Relaxed structures: Na2CdGeO4

One point defect at a time was put into Na2CdGeO4: Ge-on-Na antisite (site 1 of 2); Ge vacancy; Ge-on-Cd antisite. The perfect cell has 40 atoms. Its lattice was held, and the atoms relaxed.

Na2CdGeO4 (I-4), relaxed in r2SCAN:
{"group": "I-4", "cell": {"a": 5.131, "c": 8.813}, "sites": [["Cd", "2a", 0, 0, 0], ["Ge", "2c", 0, 0.5, 0.25], ["Na", "2b", 0, 0, 0.5], ["Na", "2d", 0, 0.5, 0.75], ["O", "8g", 0.1964, 0.2903, 0.1399]]}

Na2CdGeO4 (I-4), relaxed in r2SCAN+D3(BJ):
{"group": "I-4", "cell": {"a": 5.12, "c": 8.719}, "sites": [["Cd", "2a", 0, 0, 0], ["Ge", "2c", 0, 0.5, 0.25], ["Na", "2b", 0, 0, 0.5], ["Na", "2d", 0, 0.5, 0.75], ["O", "8g", 0.1982, 0.2903, 0.1397]]}

A neutral Ge-on-Na antisite (site 1 of 2) in Na2CdGeO4 (I-4), 40-atom cell, relaxed in r2SCAN:
{"group": "I-4", "cell": {"a": 11.472, "c": 8.813}, "sites": [["Cd", "2a", 0, 0, 0], ["Cd", "8g", 0.1005, 0.6936, 0.5004], ["Ge", "2b", 0, 0, 0.5], ["Ge", "2d", 0, 0.5, 0.75], ["Ge", "8g", 0.1032, 0.1988, 0.2525], ["Na", "2c", 0, 0.5, 0.25], ["Na", "8g", 0.0988, 0.7019, 0.9993], ["Na", "8g", 0.1011, 0.2027, 0.7477], ["O", "8g", 0.0204, 0.8398, 0.3689], ["O", "8g", 0.039, 0.3776, 0.6392], ["O", "8g", 0.0607, 0.3211, 0.1457], ["O", "8g", 0.0738, 0.8632, 0.8547], ["O", "8g", 0.2249, 0.2373, 0.3632]]}

A neutral Ge-on-Na antisite (site 1 of 2) in Na2CdGeO4 (I-4), 40-atom cell, relaxed in PBEsol:
{"group": "I-4", "cell": {"a": 11.49, "c": 8.811}, "sites": [["Cd", "2a", 0, 0, 0], ["Cd", "8g", 0.1006, 0.6939, 0.4998], ["Ge", "2b", 0, 0, 0.5], ["Ge", "2d", 0, 0.5, 0.75], ["Ge", "8g", 0.1036, 0.1983, 0.2526], ["Na", "2c", 0, 0.5, 0.25], ["Na", "8g", 0.0987, 0.7015, 0.9998], ["Na", "8g", 0.1008, 0.2029, 0.7475], ["O", "8g", 0.0205, 0.8405, 0.3703], ["O", "8g", 0.0381, 0.377, 0.6382], ["O", "8g", 0.0615, 0.3216, 0.1458], ["O", "8g", 0.073, 0.8634, 0.8559], ["O", "8g", 0.2259, 0.2368, 0.3638]]}

A neutral Ge-on-Na antisite (site 1 of 2) in Na2CdGeO4 (I-4), 40-atom cell, relaxed in r2SCAN+D3(BJ):
{"group": "I-4", "cell": {"a": 11.448, "c": 8.719}, "sites": [["Cd", "2a", 0, 0, 0], ["Cd", "8g", 0.1006, 0.6932, 0.5007], ["Ge", "2b", 0, 0, 0.5], ["Ge", "2d", 0, 0.5, 0.75], ["Ge", "8g", 0.1031, 0.199, 0.2527], ["Na", "2c", 0, 0.5, 0.25], ["Na", "8g", 0.0987, 0.7022, 0.9989], ["Na", "8g", 0.1014, 0.2024, 0.7473], ["O", "8g", 0.0211, 0.8398, 0.3691], ["O", "8g", 0.0399, 0.3773, 0.6391], ["O", "8g", 0.0598, 0.3214, 0.1455], ["O", "8g", 0.0734, 0.8628, 0.8542], ["O", "8g", 0.2251, 0.2381, 0.3636]]}

A neutral Ge vacancy in Na2CdGeO4 (I-4), 40-atom cell, spin-polarized, relaxed in r2SCAN:
{"group": "I-4", "cell": {"a": 11.472, "c": 8.813}, "sites": [["Cd", "2a", 0, 0, 0], ["Cd", "8g", 0.1041, 0.673, 0.5517], ["Ge", "8g", 0.0967, 0.2173, 0.2623], ["Na", "2b", 0, 0, 0.5], ["Na", "2c", 0, 0.5, 0.25], ["Na", "8g", 0.0952, 0.7005, 0.9537], ["Na", "8g", 0.1114, 0.1669, 0.7267], ["O", "8g", 0.0107, 0.8046, 0.4046], ["O", "8g", 0.0366, 0.3594, 0.7339], ["O", "8g", 0.0557, 0.3253, 0.1285], ["O", "8g", 0.0805, 0.8828, 0.831], ["O", "8g", 0.2293, 0.2539, 0.3534]]}

A neutral Ge vacancy in Na2CdGeO4 (I-4), 40-atom cell, spin-polarized, relaxed in PBEsol:
{"group": "I-4", "cell": {"a": 11.49, "c": 8.811}, "sites": [["Cd", "2c", 0, 0.5, 0.25], ["Cd", "8g", 0.1024, 0.1756, 0.7985], ["Ge", "8g", 0.0971, 0.7161, 0.5099], ["Na", "2b", 0, 0, 0.5], ["Na", "2d", 0, 0.5, 0.75], ["Na", "8g", 0.094, 0.1981, 0.2033], ["Na", "8g", 0.1105, 0.6689, 0.9825], ["O", "8g", 0.0127, 0.3073, 0.6495], ["O", "8g", 0.0319, 0.8609, 0.979], ["O", "8g", 0.0572, 0.8267, 0.3775], ["O", "8g", 0.0801, 0.3811, 0.0857], ["O", "8g", 0.2293, 0.7516, 0.6048]]}

A neutral Ge vacancy in Na2CdGeO4 (I-4), 40-atom cell, spin-polarized, relaxed in r2SCAN+D3(BJ):
{"group": "I-4", "cell": {"a": 11.448, "c": 8.719}, "sites": [["Cd", "2c", 0, 0.5, 0.25], ["Cd", "8g", 0.1046, 0.1714, 0.8028], ["Ge", "8g", 0.0971, 0.7175, 0.5142], ["Na", "2b", 0, 0, 0.5], ["Na", "2d", 0, 0.5, 0.75], ["Na", "8g", 0.0952, 0.2015, 0.2038], ["Na", "8g", 0.1106, 0.6672, 0.9698], ["O", "8g", 0.009, 0.3043, 0.66], ["O", "8g", 0.0385, 0.8604, 0.9845], ["O", "8g", 0.0544, 0.8251, 0.3795], ["O", "8g", 0.0798, 0.3829, 0.0784], ["O", "8g", 0.2307, 0.7552, 0.6032]]}

A neutral Ge-on-Cd antisite in Na2CdGeO4 (I-4), 40-atom cell, relaxed in r2SCAN:
40
Lattice="0 -8.8134 0 3.6127 4.4067 -7.2633 7.2633 -4.4067 3.6127" pbc="T T T"
O 3.142 -1.141 -5.61
O 4.165 -5.633 -5.31
Ge 5.423 1.931 -5.341
Na 5.371 -1.624 -5.241
O 7.055 -6.459 -4.895
O 9.018 -3.151 -4.096
O 5.134 0.678 -4.122
Na 7.13 -4.457 -3.763
O 1.951 -2.952 -3.826
Cd 3.707 -4.261 -3.691
Cd 7.272 0.236 -3.707
Na 3.305 -0.276 -3.549
O 5.291 -2.813 -3.245
O 9.223 -7.852 -3.097
Na 5.291 -6.903 -2.025
Ge 1.88 -6.598 -1.994
O 3.321 -5.594 -2.009
O 7.48 -5.826 -1.862
Na 9.096 -2.015 -1.923
Ge 9.052 -6.646 -1.835
O 6.957 -0.975 -1.828
Na 1.823 -2.085 -1.699
Ge 5.502 -1.938 -1.727
O 4.065 -0.853 -1.436
O 2.151 -7.733 -0.628
O 5.536 -3.064 -0.378
Cd 7.212 -4.448 -0.185
Na 3.657 -4.317 -0.118
Na 0.229 -0.094 0.002
Na 7.286 -8.616 0.069
O 8.948 -3.134 0.146
Ge 3.594 -8.704 0.164
O 5.16 -7.544 0.22
O 1.726 -3.163 0.284
O 6.891 -5.682 1.625
Ge 5.353 -6.546 1.727
Na 5.583 -11.189 1.849
O 3.973 -5.486 1.784
O 7.658 -10.087 1.853
Cd 7.199 -8.75 3.529

A neutral Ge-on-Cd antisite in Na2CdGeO4 (I-4), 40-atom cell, relaxed in PBEsol:
40
Lattice="0 -8.8107 0 3.6182 4.4053 -7.2744 7.2744 -4.4053 3.6182" pbc="T T T"
O 3.166 -1.138 -5.605
Ge 5.432 1.959 -5.358
O 4.142 -5.622 -5.328
Na 5.388 -1.677 -5.27
O 7.069 -6.383 -4.952
O 9.044 -3.155 -4.082
O 5.172 0.713 -4.111
O 1.951 -2.992 -3.852
Na 7.147 -4.437 -3.735
Cd 3.707 -4.279 -3.687
Cd 7.283 0.235 -3.729
Na 3.328 -0.235 -3.561
O 5.305 -2.852 -3.263
O 9.214 -7.815 -3.149
Na 5.316 -6.883 -2.008
Ge 1.875 -6.589 -1.974
O 3.334 -5.593 -1.997
Na 9.103 -2.027 -1.919
O 6.968 -0.984 -1.86
Ge 9.067 -6.639 -1.843
O 7.495 -5.798 -1.848
Na 1.818 -2.116 -1.724
Ge 5.51 -1.957 -1.745
O 4.053 -0.882 -1.455
O 2.132 -7.719 -0.589
O 5.553 -3.07 -0.373
Cd 7.228 -4.44 -0.166
Na 3.665 -4.312 -0.107
Na 0.205 -0.09 -0.005
Na 7.296 -8.64 0.053
Ge 3.592 -8.73 0.166
O 5.181 -7.575 0.233
O 8.954 -3.127 0.159
O 1.723 -3.161 0.281
O 6.91 -5.679 1.626
Ge 5.369 -6.556 1.735
Na 5.592 -11.161 1.849
O 3.976 -5.496 1.792
O 7.66 -10.059 1.862
Cd 7.215 -8.747 3.549

A neutral Ge-on-Cd antisite in Na2CdGeO4 (I-4), 40-atom cell, relaxed in r2SCAN+D3(BJ):
40
Lattice="0 -8.7187 0 3.6052 4.3594 -7.2482 7.2482 -4.3594 3.6052" pbc="T T T"
O 3.134 -1.13 -5.624
O 4.161 -5.562 -5.296
Na 5.358 -1.619 -5.269
Ge 5.417 1.91 -5.331
O 7.05 -6.393 -4.882
O 8.984 -3.103 -4.069
O 5.115 0.656 -4.121
O 1.956 -2.892 -3.805
Na 7.105 -4.402 -3.748
Cd 3.706 -4.204 -3.677
Cd 7.248 0.223 -3.695
Na 3.3 -0.316 -3.555
O 5.293 -2.763 -3.245
O 9.208 -7.81 -3.077
Na 5.267 -6.862 -2.021
Ge 1.876 -6.531 -1.99
O 3.32 -5.534 -2.002
O 7.45 -5.785 -1.871
Na 9.085 -1.97 -1.91
Ge 9.031 -6.584 -1.84
O 6.946 -0.946 -1.8
Na 1.83 -2.033 -1.69
Ge 5.493 -1.907 -1.717
O 4.05 -0.833 -1.43
O 2.135 -7.642 -0.604
O 5.521 -3.039 -0.377
Cd 7.201 -4.41 -0.196
Na 3.646 -4.267 -0.128
Na 0.235 -0.105 0.001
Na 7.275 -8.491 0.082
O 8.943 -3.118 0.146
Ge 3.58 -8.615 0.181
O 5.149 -7.469 0.227
O 1.728 -3.118 0.273
O 6.881 -5.621 1.626
Ge 5.337 -6.469 1.728
Na 5.578 -11.094 1.849
O 7.636 -9.977 1.834
O 3.957 -5.416 1.767
Cd 7.182 -8.639 3.505
